Relaxed surfaces of BaHg3ZnTe5 (P212121)

Miller indices refer to the conventional cell with roughly a = 10.8 Å, b = 11.2 Å, c = 11.0 Å. A slab's termination, or an adsorbate's site, needn't be the most stable one. Unless it was free, the lattice is the bulk crystal's, which may come from another functional.

A (211) slab (12 Ba, 36 Hg, 60 Te and 12 Zn atoms), relaxed in r2SCAN+rVV10 with the first 43 atoms held:
120
Lattice="15.7184 0 0 -0.2061 19.0934 0 0 0 29.0861" pbc="T T F"
Zn 4.475 2.033 12.248
Hg 0.962 18.198 12.262
Te 6.462 13.286 12.362
Te 0.581 5.654 12.49
Ba 1.813 8.907 12.8
Zn 7.056 10.782 12.798
Te 7.673 17.24 12.888
Hg 8.834 14.613 12.961
Te 14.194 9.819 13.144
Te 4.941 4.438 13.228
Hg 4.921 17.17 13.612
Te 2.505 12.182 13.687
Ba 15.577 2.519 13.803
Ba 11.673 12.063 13.805
Te 11.407 17.804 13.847
Te 9.026 2.366 13.872
Hg 11.671 3.464 13.865
Te 11.615 6.292 13.855
Hg 14.366 6.993 14.046
Te 5.069 0.735 14.434
Zn 9.09 18.872 14.401
Hg 2.607 5.366 14.528
Te 7.88 6.987 14.723
Hg 15.579 11.785 14.711
Te 14.158 14.297 14.817
Hg 7.16 4.319 15.05
Ba 1.756 15.325 14.958
Te 0.251 18.416 15.034
Te 6.59 10.844 15.395
Te 3.318 7.88 15.717
Te 9.797 14.266 15.724
Hg 13.129 19.017 15.667
Hg 2.697 0.824 15.887
Zn 10.198 7.127 15.918
Hg 4.372 12.589 15.931
Te 5.094 15.323 15.932
Te 13.091 2.671 16.251
Te 10.95 9.722 16.269
Te 1.734 3.53 16.545
Hg 6.158 8.258 16.503
Hg 8.924 11.729 16.724
Zn 12.231 14.658 16.71
Te 14.424 6.818 16.824
Te 1.366 0.669 7.21
Te 8.54 12.354 8.075
Te 15.391 5.112 8.205
Te 6.3 16.403 8.546
Ba 9.507 15.622 8.631
Hg 1.548 3.061 8.736
Te 3.478 5.274 8.92
Te 12.665 9.895 8.937
Zn 15.507 18.778 8.994
Te 3.747 12.887 9.112
Te 10.104 18.984 9.103
Ba 3.739 18.593 9.3
Te 1.309 9.059 9.372
Ba 7.545 9.388 9.451
Hg 6.451 13.703 9.605
Zn 1.308 6.459 9.78
Te 8.147 6.014 9.88
Hg 10.553 11.593 9.955
Hg 13.451 5.304 10.118
Hg 3.733 10.375 10.121
Te 6.243 1.757 10.246
Te -0.011 13.426 10.194
Hg 7.469 18.394 10.271
Hg 14.96 10.715 10.481
Ba 9.499 2.891 10.561
Hg 5.51 5.589 10.732
Te 12.232 7.741 10.674
Te 14.304 17.526 10.753
Te 11.164 14.194 11.221
Zn 2.399 13.555 11.305
Hg 11.7 18.853 11.334
Te 2.056 1.664 11.37
Te 12.945 2.804 11.424
Te 2.978 16.212 11.776
Te 5.266 8.915 11.88
Hg 13.973 14.413 12.021
Hg 9.477 7.021 12.072
Te 9.457 9.985 12.181
Te 8.538 18.415 16.982
Hg 6.372 0.72 17.338
Ba 9.857 2.493 17.332
Zn 14.997 4.308 17.318
Te 15.514 10.666 17.322
Hg 1.119 8.064 17.499
Te 6.65 3.49 17.671
Te 12.365 17.153 17.747
Te 10.245 5.804 18.159
Ba 4.022 5.491 18.268
Zn 1.217 12.497 18.345
Ba 7.677 15.453 18.317
Te 3.706 18.831 18.274
Hg 12.742 10.423 18.378
Te 1.084 15.039 18.375
Te 3.627 11.475 18.538
Hg 3.774 15.859 18.472
Hg 14.913 17.16 18.673
Te 13.035 13.248 18.77
Hg 12.615 6.68 19.32
Te 6.215 7.917 19.278
Ba 9.569 8.899 19.406
Zn 3.896 8.988 19.356
Te 8.445 12.175 19.506
Zn 2.539 1.354 19.741
Hg 5.739 12.846 19.783
Te 14.404 4.422 19.919
Hg 11.007 14.377 20.049
Hg 13.872 1.527 20.164
Te 1.773 7.817 20.216
Te 0.375 0.024 20.387
Hg 10.435 18.299 20.394
Te 11.212 1.799 20.495
Hg 1.288 4.912 20.528
Te 12.771 9.004 20.74
Te 5.196 15.341 20.753
Hg 7.964 4.664 20.905
Te 3.455 3.364 20.972
Te 9.385 16.04 21.343

A (211) slab (20 Ba, 60 Hg, 100 Te and 20 Zn atoms), relaxed in r2SCAN+rVV10 with the first 43 atoms held:
200
Lattice="15.7184 0 0 -0.2061 19.0934 0 0 0 38.0103" pbc="T T F"
Hg 8.924 11.729 16.724
Zn 12.231 14.658 16.71
Te 14.424 6.818 16.824
Te 8.337 18.278 16.952
Ba 9.775 2.438 17.262
Zn 15.018 4.313 17.26
Hg 1.078 8.144 17.423
Te -0.083 10.771 17.35
Te 6.437 3.35 17.606
Te 12.697 17.063 17.69
Te 10.467 5.713 18.149
Hg 12.883 10.701 18.074
Ba 3.916 5.594 18.267
Te 3.651 11.335 18.309
Te 1.064 14.991 18.334
Ba 7.615 15.143 18.265
Hg 3.709 16.089 18.327
Te 3.652 18.916 18.317
Hg 6.61 0.524 18.508
Zn 1.334 12.403 18.864
Te 12.826 13.36 18.896
Hg 10.363 17.991 18.99
Te 0.124 0.518 19.185
Hg 7.823 5.316 19.173
Te 6.402 7.828 19.279
Ba 9.718 8.856 19.42
Te 8.213 11.947 19.497
Hg 14.916 16.944 19.512
Te 14.553 4.375 19.857
Hg 5.373 12.548 20.129
Te 11.28 1.411 20.179
Te 2.041 7.797 20.186
Hg 10.453 13.448 20.349
Zn 2.441 0.658 20.38
Hg 12.334 6.12 20.393
Te 13.056 8.854 20.395
Te 3.194 3.253 20.731
Te 5.129 15.296 20.713
Hg 14.12 1.789 20.965
Te 9.49 16.155 21.007
Hg 1.168 5.26 21.186
Zn 4.475 8.189 21.172
Te 6.668 0.349 21.286
Te 1.499 1.064 7.308
Te 8.428 12.476 8.198
Te 15.361 5.021 8.327
Te 6.295 16.506 8.491
Te 3.543 5.491 8.87
Te 12.549 10.391 8.948
Ba 9.482 15.667 8.943
Zn 0.066 0.06 9.042
Te 3.671 13.06 9.003
Hg 2.268 3.068 9.113
Te 10.246 18.971 9.138
Te 1.224 9.114 9.271
Ba 3.75 18.62 9.342
Hg 13.454 6.456 9.397
Ba 8.09 9.269 9.365
Zn 1.245 6.499 9.739
Hg 6.316 13.845 9.653
Hg 3.639 10.507 9.884
Hg 10.445 11.991 10.119
Te -0.065 13.572 10.136
Hg 7.566 18.539 10.07
Te 6.27 1.836 10.212
Te 8.221 5.981 10.197
Te 11.705 8.202 10.406
Hg 14.984 10.827 10.464
Te 14.299 17.653 10.531
Ba 9.592 2.83 10.554
Hg 5.539 5.483 10.756
Zn 2.363 13.652 11.222
Hg 12.157 0.198 11.433
Te 12.954 2.916 11.364
Te 5.33 9.032 11.492
Te 11.284 14.333 11.48
Te 2.252 1.627 11.611
Te 2.922 16.277 11.768
Te 9.327 10.211 12.323
Hg 14.209 14.324 12.251
Hg 0.742 18.138 12.276
Zn 4.786 1.925 12.396
Te 0.567 5.736 12.392
Te 6.358 13.473 12.432
Hg 8.721 7.322 12.57
Zn 6.791 10.919 12.625
Ba 1.951 8.91 12.7
Te 7.768 17.267 12.71
Hg 8.843 14.557 12.949
Te 14.332 9.868 13.105
Te 4.917 4.433 13.26
Hg 5.034 17.177 13.415
Te 2.611 12.275 13.556
Ba 15.445 2.579 13.701
Te 11.548 6.401 13.675
Hg 11.735 3.568 13.826
Te 11.487 17.844 13.777
Te 9.094 2.348 13.887
Hg 14.338 7.018 14.038
Ba 11.78 11.982 13.962
Zn 9.116 18.803 14.369
Hg 2.468 5.332 14.466
Te 5.241 0.62 14.593
Hg 0.073 11.726 14.69
Hg 7.153 4.163 14.966
Te 14.282 14.287 14.973
Ba 1.836 15.398 14.956
Te 0.221 18.464 15.034
Te 7.82 6.925 15.156
Te 6.574 10.959 15.315
Te 3.276 7.847 15.693
Te 9.814 14.259 15.729
Hg 13.063 19.075 15.696
Hg 2.75 0.79 15.777
Zn 10.355 7.073 15.896
Te 5.121 15.385 15.922
Hg 4.382 12.685 15.983
Te 13.061 2.729 16.254
Te 10.938 9.697 16.315
Te 1.723 3.504 16.497
Hg 5.861 8.7 16.687
Te 0.685 11.813 21.433
Zn 7.07 16.931 21.734
Te 7.845 4.348 21.816
Ba 1.836 15.103 21.795
Hg 9.036 1.739 21.887
Te 14.203 16.049 22.08
Te 4.951 10.579 22.168
Hg 14.188 13.152 22.452
Hg 5.163 4.031 22.634
Te 11.551 4.846 22.718
Ba 15.605 8.697 22.741
Hg 11.616 9.632 22.739
Te 2.516 18.402 22.654
Te 9.001 8.555 22.812
Te 11.531 12.473 22.789
Ba 11.611 18.237 22.78
Te 4.898 6.784 23.329
Zn 9.264 5.958 23.4
Te 7.818 13.217 23.505
Hg 2.695 11.51 23.59
Te 14.329 1.373 23.742
Hg -0.098 17.966 23.744
Ba 1.907 2.441 23.91
Te 0.255 5.451 23.944
Hg 7.143 10.537 24.074
Hg 5.223 0.02 24.254
Te 6.576 16.878 24.331
Hg 13.086 6.181 24.566
Te 9.939 1.388 24.66
Te 3.34 14.007 24.725
Zn 10.072 13.395 24.843
Hg 2.555 6.734 24.874
Te 5.074 2.583 25.118
Te 13.119 8.911 25.135
Te 10.901 15.947 25.259
Te 14.64 12.861 25.413
Te 1.788 9.564 25.545
Zn 12.405 1.854 25.575
Hg 6.298 14.137 25.578
Hg 8.845 17.93 25.649
Te 8.699 5.527 25.936
Hg 6.275 6.91 26.142
Ba 9.882 8.688 26.282
Zn 15.107 10.429 26.263
Te 15.51 16.8 26.303
Te 6.625 9.644 26.644
Hg 1.102 14.203 26.555
Te 12.493 4.286 26.677
Te 10.28 12.021 27.021
Ba 7.826 2.555 27.223
Te 3.918 5.715 27.179
Te 0.989 2.017 27.293
Ba 3.967 11.661 27.328
Te 3.72 17.571 27.274
Zn 1.343 18.582 27.283
Hg 12.715 16.774 27.379
Hg 12.787 13.197 27.52
Te 13.13 0.446 27.69
Hg 14.975 4.493 27.701
Hg 3.395 2.717 28.239
Te 6.172 14.138 28.317
Ba 9.561 15.05 28.384
Zn 3.808 15.226 28.392
Te 8.362 18.343 28.429
Zn 2.674 7.42 28.614
Hg 5.588 19.002 28.677
Te 14.391 10.668 28.808
Hg 10.943 1.308 28.936
Hg 13.993 7.849 29.108
Te 1.822 13.829 29.206
Hg 10.688 5.308 29.292
Te 0.448 6.23 29.42
Te 11.293 7.894 29.401
Hg 1.23 10.621 29.542
Te 12.814 15.07 29.529
Te 5.499 2.387 29.831
Hg 8.026 10.959 29.809
Te 3.548 9.39 29.969
Te 9.506 3.126 30.275

A (210) slab (12 Ba, 36 Hg, 60 Te and 12 Zn atoms), relaxed in r2SCAN+rVV10 with the first 56 atoms held:
120
Lattice="11.0415 0 0 0 24.8626 0 0 0 31.286" pbc="T T F"
Hg 3.639 22.411 12.347
Hg 6.786 1.095 12.442
Te 0.936 8.428 12.796
Te 6.971 14.342 12.778
Zn 2.163 6.124 12.861
Te 0.622 3.964 12.963
Te 4.899 10.114 13.098
Hg 7.402 11.504 13.085
Hg 1.882 15.723 13.323
Te 10.419 17.112 13.31
Te 6.143 23.262 13.445
Zn 7.684 21.102 13.547
Te 1.451 12.884 13.63
Te 6.457 18.798 13.612
Hg 1.265 1.269 13.966
Hg 9.16 4.815 14.061
Te 2.147 20.936 14.306
Te 10.105 24.544 14.581
Te 7.539 2.607 14.766
Te 4.07 6.098 14.807
Zn 3.358 11.373 14.856
Ba 6.945 8.043 14.972
Ba 9.618 14.219 15.054
Hg 4.255 19.299 15.239
Hg 10.793 8.6 15.309
Hg 5.769 14.829 15.282
Te 8.894 10.881 15.457
Te 3.503 16.538 15.492
Te 3.373 1.551 15.829
Te 9.024 20.756 15.794
Hg 5.272 3.831 15.977
Hg 9.776 17.995 16.047
Hg 0.248 22.465 16.004
Ba 4.097 23.075 16.232
Ba 1.424 4.388 16.314
Zn 8.879 1.059 16.43
Te 9.591 6.333 16.479
Te 2.018 9.824 16.52
Te 4.584 12.75 16.705
Te 7.668 16.358 16.98
Hg 3.639 7.616 17.225
Hg 6.786 11.162 17.32
Zn 2.163 16.192 17.739
Te 0.936 18.496 17.674
Te 6.971 24.41 17.656
Te 0.622 14.032 17.841
Te 4.899 20.182 17.976
Hg 7.402 21.571 17.963
Hg 1.882 0.928 18.201
Te 10.419 2.317 18.188
Te 6.143 8.467 18.323
Zn 7.684 6.307 18.425
Te 6.457 4.003 18.49
Te 1.451 22.952 18.508
Hg 1.265 11.337 18.844
Hg 9.16 14.883 18.939
Te 0.579 23.032 7.594
Te 7.14 4.569 7.885
Te 4.74 24.834 8.136
Hg 6.514 1.974 8.236
Te 0.382 18.929 8.227
Zn 1.842 21.107 8.583
Te 2.211 11.222 9.135
Hg 0.756 16.436 9.373
Te 7.409 17.288 9.62
Te 10.144 14.358 9.793
Te 4.086 20.84 9.949
Hg 9.145 19.319 9.976
Hg 5.577 4.741 10.147
Hg 2.898 8.865 10.147
Ba 6.936 22.893 10.067
Hg 10.786 23.675 10.096
Ba 9.666 4.171 10.194
Zn 3.825 0.913 10.3
Te 8.753 0.903 10.369
Te 3.117 6.19 10.384
Te 8.841 10.813 10.731
Te 3.276 16.266 10.858
Hg 0.328 12.051 11.094
Hg 5.291 18.339 11.134
Ba 4.083 12.921 11.402
Zn 8.793 15.888 11.455
Ba 1.53 19.155 11.594
Hg 9.415 8.338 11.698
Te 9.668 21.376 11.711
Te 1.969 24.599 11.653
Te 4.583 2.782 11.882
Te 7.667 6.227 12.075
Te 2.146 6.205 19.211
Te 10.104 9.649 19.404
Hg 3.894 4.094 19.588
Te 7.489 12.695 19.633
Te 4.147 15.918 19.575
Ba 7.05 18.139 19.692
Zn 3.272 21.406 19.831
Ba 9.604 24.373 19.884
Hg 5.848 0.38 20.192
Hg 10.812 18.955 20.152
Te 8.797 21.028 20.428
Te 3.321 1.618 20.555
Te 8.638 6.242 20.902
Te 3.233 11.528 20.917
Zn 9.346 11.518 20.986
Hg 8.419 3.566 21.139
Hg 0.056 7.69 21.139
Ba 4.146 8.26 21.092
Hg 5.266 13.619 21.19
Ba 1.415 14.401 21.219
Te 9.607 16.454 21.337
Hg 3.624 17.975 21.31
Te 4.623 22.936 21.493
Te 1.888 20.006 21.666
Hg 6.277 20.858 21.913
Te 7.732 1.21 22.151
Zn 7.362 16.187 22.703
Hg 0.994 10.457 23.05
Te 10.261 12.46 23.15
Te 5.903 18.365 23.059
Te 1.62 7.862 23.401
Te 6.099 14.262 23.692

A (112) slab (12 Ba, 36 Hg, 60 Te and 12 Zn atoms), relaxed in r2SCAN+rVV10 with the first 43 atoms held:
120
Lattice="15.5784 0 0 0.4893 19.0883 0 0 0 29.4278" pbc="T T F"
Te 12.268 3.106 12.403
Hg 1.73 4.68 12.439
Te 5.753 9.492 12.521
Hg 14.283 1.102 12.812
Te 8.896 5.792 12.824
Hg 11.568 17.312 12.772
Te 15.117 13.553 13.044
Ba 13.688 10.386 13.188
Hg 8.272 8.469 13.27
Te 7.719 2.117 13.364
Zn 6.687 4.545 13.443
Te 1.404 9.31 13.408
Te 10.785 14.75 13.734
Te 3.742 1.464 14.227
Hg 10.421 2.191 14.339
Te 4.087 12.973 14.294
Hg 4.181 15.799 14.311
Te 6.974 16.536 14.305
Ba 15.882 16.642 14.347
Ba 3.958 7.204 14.423
Te 12.866 7.279 14.509
Hg 1.385 12.028 14.547
Hg 6.162 0.207 14.788
Hg 13.102 13.83 15.069
Te 1.414 4.976 15.233
Hg 15.659 7.517 15.206
Te 8.064 12.375 15.196
Te 10.944 18.618 15.151
Ba 13.697 4.017 15.439
Zn 8.793 14.869 15.461
Te 14.747 0.722 15.611
Te 9.055 8.408 16.005
Hg 2.042 0.261 16.073
Te 6.053 4.942 16.063
Te 12.638 11.314 16.354
Te 10.403 4.165 16.528
Zn 11.047 6.74 16.465
Zn 13.153 18.447 16.533
Hg 5.644 12.261 16.568
Te 2.847 16.615 16.718
Te 4.723 9.456 16.907
Hg 9.764 11.031 16.942
Te 13.787 15.842 17.024
Te 14.032 0.055 7.494
Te 4.581 16.042 7.64
Te 15.09 14.76 8.385
Te 6.992 7.162 8.461
Hg 2.108 15.478 8.476
Te 8.968 3.066 8.9
Ba 5.777 3.957 8.884
Te 2.648 7.863 9.113
Hg 5.23 13.863 9.086
Zn 14.538 17.146 9.108
Te 11.489 12.444 9.192
Hg 15.478 1.223 9.391
Te 11.493 6.933 9.481
Hg 2.868 10.425 9.548
Ba 11.465 0.976 9.848
Te 14.695 10.016 9.782
Te 4.959 0.808 9.946
Hg 8.914 5.752 10.034
Hg 11.838 9.662 9.992
Ba 8.277 9.964 9.979
Hg 14.342 12.764 10.288
Hg 5.11 7.534 10.537
Te 3.005 12.818 10.583
Te 9.677 17.752 10.607
Hg 7.732 1.16 10.674
Te 15.389 5.838 10.826
Te 7.256 13.216 10.85
Ba 6.371 16.771 10.875
Zn 0.73 8.276 10.996
Te 1.215 1.853 11.596
Te 14.095 17.65 11.629
Hg 10.441 13.014 11.65
Te 4.588 4.98 11.869
Hg 12.767 6.272 11.872
Te 2.985 16.797 11.949
Zn 3.348 0.197 11.98
Zn 5.214 12.125 12.117
Te 10.393 10.261 12.566
Hg 3.541 4.654 17.308
Te 1.357 12.171 17.297
Hg 6.739 7.459 17.352
Te 6.678 0.798 17.612
Hg 9.339 18.3 17.594
Te 0.297 8.593 17.79
Hg 0.78 14.825 17.846
Ba 6.074 16.627 17.807
Te 9.536 15.528 17.899
Zn 14.695 10.949 18.081
Te 2.922 1.986 18.205
Te 11.844 7.901 18.743
Te 11.573 0.15 18.806
Te 14.482 3.8 18.822
Hg 14.33 6.541 18.763
Hg 11.716 3.055 18.902
Ba 7.867 3.737 18.923
Te 5.135 13.545 19.023
Ba 12.221 13.461 19.031
Hg 2.904 8.763 19.141
Hg 7.86 13.489 19.124
Zn 0.81 2.162 19.624
Te 2.794 5.986 19.638
Te 9.52 11.403 19.762
Ba 6.12 10.291 19.918
Te 7.219 6.969 20.099
Hg 10.666 6.029 20.207
Hg 13.776 0.055 20.281
Hg 4.58 1.156 20.442
Zn 5.123 5.426 20.515
Te 14.266 11.335 20.599
Zn 1.145 12.164 20.61
Te 0.754 14.824 20.689
Hg 2.852 16.499 20.713
Te 5.262 17.58 21.067
Te 10.387 3.646 21.305
Te 3 10.532 21.265
Te 0.564 0.288 21.354
Te 5.81 3.241 21.657

A (112) slab (20 Ba, 60 Hg, 100 Te and 20 Zn atoms), relaxed in r2SCAN+rVV10 with the first 43 atoms held:
200
Lattice="15.5784 0 0 0.4893 19.0883 0 0 0 38.4346" pbc="T T F"
Te 4.723 9.456 16.907
Hg 9.764 11.031 16.942
Te 13.787 15.842 17.024
Hg 3.534 4.574 17.276
Hg 6.738 7.453 17.315
Te 1.351 12.143 17.328
Te 7.083 0.815 17.547
Ba 6.143 16.737 17.691
Hg 0.728 14.819 17.773
Te 15.753 8.468 17.868
Zn 14.721 10.895 17.946
Te 9.437 15.661 17.912
Te 2.751 2.013 18.238
Te 11.776 7.814 18.73
Te 11.631 0.235 18.798
Hg 11.726 3.062 18.814
Te 14.518 3.798 18.809
Hg 2.877 8.542 18.843
Ba 7.849 3.904 18.851
Ba 11.991 13.555 18.926
Te 5.322 13.63 19.012
Hg 9.419 18.379 19.05
Hg 14.196 6.558 19.292
Hg 5.068 1.093 19.573
Te 2.91 5.88 19.654
Te 9.448 11.327 19.736
Hg 8.114 13.868 19.709
Te 0.519 18.726 19.7
Ba 6.152 10.368 19.943
Zn 0.759 2.131 19.964
Te 7.202 7.073 20.115
Te 1.511 14.759 20.508
Hg 10.076 6.612 20.576
Te 14.087 11.293 20.566
Te 5.093 17.665 20.858
Zn 5.119 5.709 21.036
Te 2.858 10.516 21.031
Zn 3.502 13.091 20.968
Hg 13.678 18.612 21.071
Te 10.392 3.877 21.222
Te 12.757 15.807 21.41
Hg 2.219 17.381 21.445
Te 5.753 3.105 21.528
Te 4.563 16.087 7.58
Te 14.614 19.024 7.674
Hg 2.074 15.604 8.372
Te 7.026 7.308 8.495
Te 15.094 14.851 8.567
Ba 5.767 4.125 8.842
Te 8.96 3.188 8.864
Te 10.893 12.256 8.955
Te 2.673 7.898 9.073
Hg 5.17 13.985 9.153
Hg 15.529 1.2 9.515
Te 11.56 6.988 9.542
Zn 14.556 17.195 9.53
Hg 2.958 10.44 9.565
Te 14.633 10.141 9.72
Ba 11.489 1.077 9.848
Te 4.82 0.975 9.893
Hg 8.942 5.882 10.038
Hg 11.702 9.749 9.965
Ba 8.203 10.209 10.017
Te 9.519 17.866 10.271
Hg 15.279 12.731 10.432
Hg 7.595 1.311 10.513
Hg 5.131 7.57 10.572
Te 2.955 12.822 10.642
Te 15.317 5.914 10.772
Zn 0.662 8.346 10.836
Ba 6.251 16.939 10.853
Te 7.086 13.395 11.02
Hg 10.474 13.118 11.507
Te 1.154 2.003 11.711
Te 4.59 5.021 11.881
Te 2.945 16.916 11.882
Te 13.699 17.742 11.871
Zn 3.27 0.363 11.992
Hg 12.72 6.368 11.98
Zn 5.143 12.151 12.271
Te 12.303 3.216 12.387
Hg 1.71 4.961 12.386
Te 5.777 9.529 12.539
Te 10.405 10.332 12.614
Te 8.854 5.807 12.834
Hg 10.634 17.77 12.751
Hg 14.225 1.143 12.899
Ba 13.753 10.353 13.156
Te 15.13 13.553 13.163
Te 7.715 2.091 13.284
Hg 8.357 8.482 13.324
Te 1.446 9.224 13.319
Zn 6.686 4.512 13.472
Te 10.786 14.894 13.587
Hg 10.403 2.247 14.21
Hg 4.142 15.858 14.207
Te 3.809 1.494 14.287
Te 6.966 16.52 14.273
Ba 15.982 16.714 14.267
Te 4.017 13.013 14.427
Ba 4.019 7.224 14.456
Te 12.881 7.323 14.594
Hg 1.372 11.869 14.557
Hg 6.236 0.196 14.784
Hg 12.944 13.869 15.109
Te 1.446 4.946 15.208
Hg 15.725 7.497 15.21
Te 8.06 12.356 15.183
Te 10.885 18.721 15.281
Ba 13.698 4.051 15.433
Zn 8.802 14.832 15.412
Te 14.767 0.746 15.666
Hg 2.105 0.242 16.076
Te 6.059 4.927 16.078
Te 9.041 8.405 16.079
Te 12.635 11.325 16.336
Te 10.403 4.151 16.516
Zn 11.014 6.718 16.49
Zn 13.185 18.434 16.528
Hg 5.678 12.25 16.591
Te 2.86 16.599 16.7
Hg 11.585 10.627 21.637
Te 9.336 18.506 21.831
Hg 14.78 13.801 21.851
Te 15.085 7.154 22.034
Ba 13.69 3.968 22.231
Hg 8.273 2.115 22.341
Te 1.425 2.916 22.396
Te 8.143 14.79 22.407
Zn 7.136 17.238 22.492
Te 10.707 8.3 22.788
Te 4.198 14.219 23.198
Te 4.12 6.583 23.3
Hg 4.194 9.399 23.32
Hg 10.656 15.57 23.322
Ba 0.326 10.208 23.359
Te 6.944 10.213 23.357
Ba 4.002 0.843 23.479
Hg 1.437 5.66 23.465
Te 12.886 0.857 23.555
Te 11.372 12.552 23.837
Hg 13.072 7.358 24.048
Hg 6.52 12.986 24.036
Te 8.017 5.91 24.129
Hg 0.128 1.099 24.188
Te 1.954 17.66 24.251
Ba 14.247 16.666 24.422
Zn 8.662 8.406 24.49
Te 15.361 13.406 24.642
Te 9.04 2.017 25.06
Hg 2.652 12.89 25.083
Te 6.595 17.682 25.116
Te 12.59 4.917 25.392
Zn 11.034 0.368 25.531
Hg 5.631 5.711 25.592
Zn 13.274 12.067 25.576
Hg 9.454 12.063 25.682
Te 2.821 10.175 25.757
Te 11.101 16.853 25.786
Te 13.733 9.435 25.94
Hg 9.672 4.668 25.999
Te 4.58 3.033 26.062
Te 1.347 5.782 26.26
Hg 4.079 17.332 26.333
Hg 6.677 1.151 26.412
Te 7.341 13.402 26.734
Te 0.285 2.216 26.795
Te 9.466 9.265 26.842
Hg 0.649 8.393 26.853
Ba 6.082 10.248 26.852
Zn 14.688 4.595 27.077
Te 3.536 14.654 27.208
Hg 14.322 0.164 27.777
Te 11.839 1.519 27.825
Te 15.089 16.499 27.818
Te 12.155 12.68 27.888
Ba 8.381 16.444 27.93
Te 5.167 7.136 27.992
Ba 12.084 7.139 27.982
Hg 7.912 7.182 28.055
Hg 2.726 2.318 28.415
Hg 12.531 15.492 28.361
Zn 1.425 14.86 28.628
Te 3.277 18.618 28.686
Te 9.465 5.02 28.793
Ba 6.064 3.938 29.004
Te 7.225 0.596 29.131
Hg 14.447 12.628 29.207
Hg 11.218 18.666 29.239
Hg 5.118 13.839 29.533
Zn 5.634 18.134 29.545
Te 14.211 5.055 29.57
Zn 1.094 5.852 29.598
Te 0.734 8.511 29.685
Hg 2.857 10.156 29.707
Te 5.29 11.174 30.116
Te 2.934 4.235 30.354
Te 1.173 13.001 30.372
Te 10.847 16.323 30.396
Te 6.347 15.955 30.689

A (012) slab (12 Ba, 36 Hg, 60 Te and 12 Zn atoms), relaxed in r2SCAN+rVV10 with the first 52 atoms held:
120
Lattice="10.8412 0 0 0 24.9506 0 0 0 30.5835" pbc="T T F"
Hg 6.791 3.112 12.241
Ba 1.309 13.057 12.179
Ba 9.532 6.858 12.258
Zn 0.246 22.832 12.688
Te 4.604 4.758 12.75
Te 10.333 10.201 12.782
Te 10.025 0.258 12.883
Zn 5.667 7.135 12.945
Te 4.912 19.766 12.851
Hg 1.37 1.904 13.392
Ba 4.111 23.108 13.375
Te 6.237 11.389 13.546
Ba 6.73 16.91 13.454
Te 9.561 14.902 13.55
Te 3.494 8.327 13.851
Hg 7.318 20.851 13.979
Zn 10.595 17.286 14.092
Te 0.509 4.642 14.158
Hg 3.523 15.057 14.878
Te 1.28 21.81 14.91
Te 7.347 2.654 14.994
Te 7.43 7.239 15.02
Hg 7.483 13.404 15.007
Te 3.411 1.064 15.147
Hg 4.05 10.791 15.162
Hg 3.358 19.743 15.213
Hg 8.779 0.192 15.37
Hg 9.471 9.143 15.421
Te 8.832 18.871 15.437
Hg 2.062 6.531 15.577
Te 2.009 12.695 15.563
Te 1.926 17.28 15.589
Hg 8.944 4.878 15.705
Te 6.701 23.075 15.673
Te 5.929 15.292 16.426
Zn 5.174 2.648 16.492
Hg 1.897 24.034 16.605
Te 8.915 11.607 16.733
Te 4.141 5.033 17.033
Te 0.817 8.546 17.037
Ba 1.309 3.025 17.13
Hg 6.791 18.031 17.192
Ba 9.532 21.777 17.208
Zn 0.246 12.799 17.639
Te 10.333 0.169 17.733
Te 4.604 19.677 17.701
Te 4.912 9.734 17.801
Te 10.025 15.176 17.833
Zn 5.667 22.054 17.895
Ba 4.111 13.076 18.326
Hg 1.37 16.822 18.342
Ba 6.73 6.877 18.404
Te 4.8 4.885 7.944
Te 10.415 10.014 8.03
Te 9.353 24.91 8.319
Hg 0.298 12.496 8.548
Ba 6.67 2.03 8.644
Ba 4.001 8.27 8.56
Te 5.747 21.528 8.583
Te 3.346 18.327 8.708
Te 0.387 15.07 9.292
Zn 5.787 19.073 9.31
Hg 6.827 5.71 9.596
Hg 7.77 23.053 9.604
Te 7.15 12.732 9.698
Te 1.204 7.011 9.828
Te 7.494 17.298 9.977
Hg 3.156 20.744 9.98
Te 3.263 11.196 10.097
Zn 10.161 1.307 10.311
Hg 8.887 10.606 10.338
Te 1.692 2.481 10.526
Te 8.859 3.894 10.489
Hg 3.139 5.17 10.468
Te 1.843 23.042 10.574
Hg 3.478 0.44 10.705
Te 6.707 8.233 10.744
Hg 8.862 14.573 10.812
Hg 2.49 16.663 10.807
Hg 9.412 18.891 10.934
Zn 5.19 12.413 11.415
Te 6.092 0.316 11.473
Hg 1.923 9.15 11.613
Te 8.953 21.597 11.782
Te 4.247 14.918 12.129
Te 0.965 18.603 12.185
Te 6.385 1.331 18.398
Te 9.668 5.017 18.455
Te 3.533 23.288 18.802
Hg 7.344 10.784 18.971
Te 0.672 19.619 19.111
Zn 10.61 7.522 19.168
Hg 3.991 1.043 19.65
Hg 7.91 3.272 19.777
Hg 3.441 5.362 19.772
Te 1.286 11.701 19.84
Hg 8.898 19.494 19.879
Te 7.264 21.843 20.01
Hg 8.56 14.764 20.115
Te 3.438 16.041 20.094
Te 7.113 17.453 20.058
Hg 3.466 9.329 20.245
Zn 4.74 18.628 20.273
Te 8.684 8.739 20.487
Te 2.073 2.636 20.607
Hg 8.576 24.141 20.603
Te 6.625 12.924 20.755
Te 1.729 7.203 20.886
Hg 1.407 14.225 20.988
Hg 2.349 21.833 20.979
Zn 0.366 0.862 21.274
Te 5.808 4.864 21.291
Te 8.767 1.608 21.875
Ba 1.249 17.904 21.94
Hg 5.719 7.439 22.035
Ba 9.422 11.665 22.024
Te 0.326 23.357 22
Te 3.932 19.975 22.265
Te 4.994 9.92 22.553
Te 10.221 15.05 22.639
